Relaxed structures: NbWMn4

In NbWMn4, every Nb atom was replaced by Ti, V or Hf. Each began in the structure of NbWMn4, and the atoms and the lattice relaxed within its symmetry.

NbWMn4 (P-3m1), relaxed in r2SCAN (our DFT code):
{"group": "P-3m1", "cell": {"a": 4.728, "c": 7.758}, "sites": [["Mn", "1a", 0, 0, 0], ["Mn", "1b", 0, 0, 0.5], ["Mn", "6i", 0.1723, 0.3446, 0.7459], ["Nb", "2d", "1/3", "2/3", 0.0651], ["W", "2d", "1/3", "2/3", 0.4395]]}

NbWMn4 (P-3m1), relaxed in vdW-DF3-opt1 (Quantum ESPRESSO):
{"group": "P-3m1", "cell": {"a": 4.708, "c": 7.75}, "sites": [["Mn", "1a", 0, 0, 0], ["Mn", "1b", 0, 0, 0.5], ["Mn", "6i", 0.1719, 0.3438, 0.7463], ["Nb", "2d", "1/3", "2/3", 0.0657], ["W", "2d", "1/3", "2/3", 0.4389]]}

NbWMn4 (P-3m1), relaxed in HSE06 (our DFT code):
{"group": "P-3m1", "cell": {"a": 4.711, "c": 7.679}, "sites": [["Mn", "1a", 0, 0, 0], ["Mn", "1b", 0, 0, 0.5], ["Mn", "6i", 0.1756, 0.3513, 0.746], ["Nb", "2d", "1/3", "2/3", 0.0619], ["W", "2d", "1/3", "2/3", 0.4418]]}

NbWMn4 (P-3m1), relaxed in BLYP (SIESTA):
{"group": "P-3m1", "cell": {"a": 4.812, "c": 7.907}, "sites": [["Mn", "1a", 0, 0, 0], ["Mn", "1b", 0, 0, 0.5], ["Mn", "6i", 0.1724, 0.3449, 0.7466], ["Nb", "2d", "1/3", "2/3", 0.0669], ["W", "2d", "1/3", "2/3", 0.4397]]}

TiWMn4 (P-3m1), relaxed in r2SCAN (our DFT code):
{"group": "P-3m1", "cell": {"a": 4.69, "c": 7.711}, "sites": [["Mn", "1a", 0, 0, 0], ["Mn", "1b", 0, 0, 0.5], ["Mn", "6i", 0.1726, 0.3453, 0.7485], ["Ti", "2d", "1/3", "2/3", 0.0614], ["W", "2d", "1/3", "2/3", 0.4357]]}

TiWMn4 (P-3m1), relaxed in HSE06 (our DFT code):
{"group": "P-3m1", "cell": {"a": 4.642, "c": 7.726}, "sites": [["Mn", "1a", 0, 0, 0], ["Mn", "1b", 0, 0, 0.5], ["Mn", "6i", 0.1715, 0.3431, 0.7474], ["Ti", "2d", "1/3", "2/3", 0.0586], ["W", "2d", "1/3", "2/3", 0.4324]]}

VWMn4 (P-3m1), relaxed in PBEsol (our DFT code):
{"group": "P-3m1", "cell": {"a": 4.63, "c": 7.569}, "sites": [["Mn", "1a", 0, 0, 0], ["Mn", "1b", 0, 0, 0.5], ["Mn", "6i", 0.1729, 0.3457, 0.7535], ["V", "2d", "1/3", "2/3", 0.0606], ["W", "2d", "1/3", "2/3", 0.4324]]}

VWMn4 (P-3m1), relaxed in HSE06 (our DFT code):
{"group": "P-3m1", "cell": {"a": 4.639, "c": 7.482}, "sites": [["Mn", "1a", 0, 0, 0], ["Mn", "1b", 0, 0, 0.5], ["Mn", "6i", 0.1768, 0.3536, 0.7531], ["V", "2d", "1/3", "2/3", 0.0574], ["W", "2d", "1/3", "2/3", 0.4348]]}

HfWMn4 (P-3m1), relaxed in PBEsol (our DFT code):
{"group": "P-3m1", "cell": {"a": 4.737, "c": 7.858}, "sites": [["Hf", "2d", "1/3", "2/3", 0.0671], ["Mn", "1a", 0, 0, 0], ["Mn", "1b", 0, 0, 0.5], ["Mn", "6i", 0.1718, 0.3437, 0.742], ["W", "2d", "1/3", "2/3", 0.4408]]}

HfWMn4 (P-3m1), relaxed in vdW-DF3-opt1 (Quantum ESPRESSO):
{"group": "P-3m1", "cell": {"a": 4.741, "c": 7.869}, "sites": [["Hf", "2d", "1/3", "2/3", 0.0671], ["Mn", "1a", 0, 0, 0], ["Mn", "1b", 0, 0, 0.5], ["Mn", "6i", 0.1719, 0.3437, 0.7421], ["W", "2d", "1/3", "2/3", 0.4406]]}

HfWMn4 (P-3m1), relaxed in HSE06 (our DFT code):
{"group": "P-3m1", "cell": {"a": 4.697, "c": 8.005}, "sites": [["Hf", "2d", "1/3", "2/3", 0.0662], ["Mn", "1a", 0, 0, 0], ["Mn", "1b", 0, 0, 0.5], ["Mn", "6i", 0.1677, 0.3353, 0.7392], ["W", "2d", "1/3", "2/3", 0.4358]]}

HfWMn4 (P-3m1), relaxed in BLYP (SIESTA):
{"group": "P-3m1", "cell": {"a": 4.848, "c": 8.033}, "sites": [["Hf", "2d", "1/3", "2/3", 0.0688], ["Mn", "1a", 0, 0, 0], ["Mn", "1b", 0, 0, 0.5], ["Mn", "6i", 0.1724, 0.3448, 0.7424], ["W", "2d", "1/3", "2/3", 0.4416]]}

VWMn4 (P-3m1), held on the lattice of NbWMn4, relaxed in r2SCAN (our DFT code):
{"group": "P-3m1", "cell": {"a": 4.727, "c": 7.758}, "sites": [["Mn", "1a", 0, 0, 0], ["Mn", "1b", 0, 0, 0.5], ["Mn", "6i", 0.1737, 0.3475, 0.7521], ["V", "2d", "1/3", "2/3", 0.059], ["W", "2d", "1/3", "2/3", 0.4319]]}

VWMn4 (P-3m1), held on the lattice of NbWMn4, relaxed in PBEsol (our DFT code):
{"group": "P-3m1", "cell": {"a": 4.703, "c": 7.737}, "sites": [["Mn", "1a", 0, 0, 0], ["Mn", "1b", 0, 0, 0.5], ["Mn", "6i", 0.1731, 0.3461, 0.7526], ["V", "2d", "1/3", "2/3", 0.061], ["W", "2d", "1/3", "2/3", 0.4322]]}

VWMn4 (P-3m1), held on the lattice of NbWMn4, relaxed in HSE06 (our DFT code):
{"group": "P-3m1", "cell": {"a": 4.711, "c": 7.679}, "sites": [["Mn", "1a", 0, 0, 0], ["Mn", "1b", 0, 0, 0.5], ["Mn", "6i", 0.1776, 0.3551, 0.752], ["V", "2d", "1/3", "2/3", 0.0564], ["W", "2d", "1/3", "2/3", 0.436]]}
